Relaxed structures: P-6m2 WC(10-11) on Cc Ga2Se3(010)

8 cells of WC(10-11) on 2 of Ga2Se3(010), with [2-1-1-3] along [101]; the film is strained by −0.1% and −4.2% in the plane and +1.1% along its normal. The learned potential PET-MAD placed the film on the substrate, for up to three pairs of terminations. DFT then relaxed up to 6 Å on each side of the interface, with the rest of the substrate held and the rest of the film rigid, and the same atoms of each slab alone.

The interface (56 C, 32 Ga, 48 Se and 56 W atoms), relaxed in r2SCAN+rVV10:
192
Lattice="4.5158 6.3271 0 -8.7997 6.3271 0 0 0 50.4" pbc="T T F"
Se -4.457 5.337 7.532
Se 2.2 5.337 7.532
Se 0.116 2.292 7.685
Se -2.026 8.619 7.685
Ga -2.509 6.401 8.14
Ga 4.149 6.401 8.14
Se -5.508 8.562 9.517
Se 1.149 8.563 9.517
Ga -1.055 2.98 9.621
Ga -5.377 6.078 9.601
Ga 1.281 6.078 9.601
Ga -3.197 9.307 9.621
Se -1.085 5.409 9.806
Se -3.227 11.736 9.806
Ga -4.388 3.164 11.544
Ga -6.529 9.491 11.544
Se 0.042 2.112 11.634
Se -4.313 5.493 11.616
Se 2.345 5.493 11.616
Se -2.1 8.439 11.634
Ga -1.078 3.166 13.542
Se -7.608 5.497 13.498
Se -0.95 5.497 13.498
Se -5.435 8.437 13.478
Se 1.223 8.437 13.478
Ga -3.22 9.493 13.542
Se -4.448 5.426 15.36
Se 2.21 5.426 15.36
Ga -2.104 6.135 15.435
Ga -4.246 12.462 15.435
Ga -6.504 9.298 15.507
Ga 0.154 9.298 15.507
Se -0.048 2.263 15.582
Se -2.19 8.59 15.582
Se -3.208 2.333 17.444
Ga -5.478 6.329 17.4
Ga 1.18 6.329 17.4
Se -5.35 8.66 17.444
Se -1.035 5.274 17.464
Se -3.177 11.601 17.464
Se 0.121 2.333 19.33
Se -4.364 5.274 19.31
Se 2.294 5.274 19.31
Se -2.021 8.66 19.33
Ga -2.149 6.329 19.374
Ga 4.509 6.329 19.374
Se -5.519 8.59 21.192
Se 1.139 8.59 21.192
Ga -1.033 2.971 21.267
Ga -5.433 6.135 21.339
Ga 1.225 6.135 21.339
Ga -3.175 9.298 21.267
Se -1.119 5.426 21.414
Se -3.261 11.754 21.414
Ga 2.251 3.166 23.232
Ga 0.109 9.493 23.232
Se 0.036 2.11 23.296
Se -4.279 5.497 23.276
Se 2.379 5.497 23.276
Se -2.106 8.437 23.296
Se -0.837 5.541 25.03
Ga -1.038 3.22 25.175
Se -5.458 8.418 25.183
Se 1.245 8.519 25.195
Ga -3.248 9.514 25.197
Se -3.182 11.836 25.309
Ga -1.986 6.157 26.947
Se 2.011 5.495 27.076
Se -4.393 5.641 27.082
Ga -6.568 9.411 27.128
Se -0.094 2.287 27.195
Ga -4.339 3.204 27.164
Se -2.129 8.613 27.165
Ga -4.382 12.357 27.294
Se -7.193 6.519 29.048
Se -4.86 9.691 29.003
Se -1.77 4.806 29.051
Se 0.482 8.005 29.067
Ga 1.305 5.011 29.525
Ga -4.191 6.286 29.521
W 1.054 1.538 31.136
W -0.507 3.862 31.119
W -6.084 5.393 31.146
W -2.117 6.3 31.145
W 1.819 7.106 31.147
W -3.767 8.611 31.117
W 0.039 9.474 31.137
W -5.403 11.047 31.149
C -2.285 2.79 31.485
C 1.609 3.57 31.473
C -3.936 5.157 31.474
C 0.034 5.925 31.457
C 3.861 6.723 31.494
C -5.564 7.473 31.463
C -1.695 8.309 31.483
C -3.318 10.656 31.506
W -1.053 1.853 33.039
W -2.699 4.215 33.005
W 1.211 5.01 33.003
W -4.337 6.582 32.999
W -0.428 7.374 33.011
W -5.969 8.95 32.991
W -2.083 9.741 33.036
W -3.714 12.119 33.036
C 1.075 1.507 33.344
C -0.559 3.895 33.331
C -6.098 5.455 33.343
C -2.189 6.253 33.315
C 1.699 7.052 33.324
C -3.846 8.62 33.317
C 0.061 9.417 33.326
C -5.466 10.994 33.333
W 0.672 2.958 34.929
W -4.861 4.533 34.925
W -0.965 5.325 34.92
W 2.929 6.116 34.928
W -6.496 6.905 34.925
W -2.605 7.694 34.923
W 1.29 8.49 34.926
W -4.244 10.064 34.925
C -1.101 1.829 35.243
C -2.736 4.2 35.233
C 1.157 4.995 35.238
C -4.373 6.574 35.234
C -0.479 7.363 35.232
C -6.008 8.944 35.229
C -2.117 9.73 35.245
C -3.751 12.103 35.246
W 0.135 0.901 36.823
W -1.5 3.273 36.823
W 2.393 4.064 36.823
W -3.136 5.646 36.823
W 0.757 6.437 36.823
W -4.771 8.019 36.823
W -0.878 8.81 36.823
W -2.513 11.182 36.823
C 0.623 2.939 37.143
C -4.906 4.521 37.143
C -1.013 5.312 37.143
C 2.881 6.102 37.143
C -6.542 6.893 37.143
C -2.648 7.684 37.143
C 1.245 8.475 37.143
C -4.284 10.057 37.143
W -3.666 3.6 38.733
W 0.227 4.391 38.733
W -5.302 5.973 38.733
W -1.408 6.763 38.733
W 2.485 7.554 38.733
W -6.937 8.345 38.733
W -3.044 9.136 38.733
W -4.679 11.509 38.733
C 0.091 0.893 39.047
C -1.545 3.266 39.047
C 2.349 4.057 39.047
C -3.18 5.638 39.047
C 0.713 6.429 39.047
C -4.816 8.011 39.047
C -0.922 8.802 39.047
C -2.558 11.175 39.047
W -0.306 2.344 40.655
W -1.942 4.716 40.655
W 1.952 5.507 40.655
W -7.471 6.298 40.655
W -3.577 7.089 40.655
W 0.316 7.88 40.655
W -5.213 9.462 40.655
W -1.319 10.252 40.655
C -3.705 3.591 40.956
C 0.189 4.382 40.956
C -5.34 5.964 40.956
C -1.447 6.755 40.956
C 2.447 7.545 40.956
C -6.976 8.336 40.956
C -3.082 9.127 40.956
C -4.718 11.5 40.956
W -2.448 2.68 42.54
W 1.446 3.471 42.54
W -4.083 5.053 42.54
W -0.19 5.843 42.54
W 3.704 6.634 42.54
W -5.718 7.425 42.54
W -1.825 8.216 42.54
W -3.461 10.589 42.54
C -0.369 2.326 42.833
C -2.004 4.698 42.833
C 1.889 5.489 42.833
C -7.533 6.28 42.833
C -3.64 7.071 42.833
C 0.254 7.862 42.833
C -5.275 9.444 42.833
C -1.382 10.235 42.833

The strained slab of P-6m2 WC(10-11) alone (56 C and 56 W atoms), relaxed in r2SCAN+rVV10:
112
Lattice="4.5158 6.3271 0 -8.7997 6.3271 0 0 0 25.6" pbc="T T F"
W -0.512 3.918 6.983
W -6.041 5.5 6.983
W -2.148 6.291 6.983
W 1.746 7.082 6.983
W -7.677 7.872 6.983
W -3.783 8.663 6.983
W 0.11 9.454 6.983
W -5.419 11.036 6.983
C -2.284 2.788 7.225
C 1.609 3.579 7.225
C -3.919 5.161 7.225
C -0.026 5.952 7.225
C 3.867 6.743 7.225
C -5.555 7.534 7.225
C -1.661 8.324 7.225
C -3.297 10.697 7.225
W -1.048 1.862 8.821
W -2.683 4.234 8.821
W 1.21 5.025 8.821
W -4.319 6.607 8.821
W -0.425 7.398 8.821
W -5.954 8.98 8.821
W -2.061 9.771 8.821
W -3.696 12.143 8.821
C 1.076 1.529 9.105
C -0.56 3.902 9.105
C 3.334 4.692 9.105
C -6.089 5.483 9.105
C -2.195 6.274 9.105
C 1.698 7.065 9.105
C -3.831 8.647 9.105
C 0.063 9.438 9.105
W 0.681 2.974 10.716
W -4.848 4.555 10.716
W -0.955 5.346 10.716
W 2.939 6.137 10.716
W -6.483 6.928 10.716
W -2.59 7.719 10.716
W 1.303 8.51 10.716
W -4.226 10.092 10.716
C -1.091 1.847 11.031
C -2.727 4.22 11.031
C 1.166 5.011 11.031
C -4.362 6.593 11.031
C -0.469 7.383 11.031
C -5.998 8.965 11.031
C -2.104 9.756 11.031
C -3.74 12.129 11.031
W 0.148 0.923 12.616
W -1.488 3.296 12.616
W 2.406 4.086 12.616
W -3.123 5.668 12.616
W 0.77 6.459 12.616
W -4.758 8.041 12.616
W -0.865 8.832 12.616
W -2.501 11.204 12.616
C 0.636 2.961 12.936
C -4.893 4.543 12.936
C -1 5.334 12.936
C 2.894 6.124 12.936
C -6.529 6.915 12.936
C -2.635 7.706 12.936
C 1.258 8.497 12.936
C -4.271 10.079 12.936
W -3.653 3.622 14.527
W 0.24 4.413 14.527
W -5.289 5.995 14.527
W -1.395 6.785 14.527
W 2.498 7.576 14.527
W -6.924 8.367 14.527
W -3.031 9.158 14.527
W -4.666 11.531 14.527
C 0.104 0.915 14.84
C -1.532 3.288 14.84
C 2.362 4.079 14.84
C -3.167 5.66 14.84
C 0.726 6.451 14.84
C -4.803 8.033 14.84
C -0.909 8.824 14.84
C -2.545 11.197 14.84
W -0.293 2.366 16.448
W -1.929 4.738 16.448
W 1.965 5.529 16.448
W -7.458 6.32 16.448
W -3.564 7.111 16.448
W 0.329 7.902 16.448
W -5.2 9.484 16.448
W -1.306 10.274 16.448
C -3.692 3.613 16.749
C 0.202 4.404 16.749
C -5.327 5.986 16.749
C -1.434 6.777 16.749
C 2.46 7.567 16.749
C -6.963 8.358 16.749
C -3.069 9.149 16.749
C -4.705 11.522 16.749
W -2.435 2.702 18.333
W 1.459 3.493 18.333
W -4.07 5.074 18.333
W -0.177 5.865 18.333
W 3.717 6.656 18.333
W -5.706 7.447 18.333
W -1.812 8.238 18.333
W -3.448 10.611 18.333
C -0.356 2.348 18.626
C -1.991 4.72 18.626
C 1.902 5.511 18.626
C -7.52 6.302 18.626
C -3.627 7.093 18.626
C 0.267 7.884 18.626
C -5.262 9.466 18.626
C -1.369 10.257 18.626
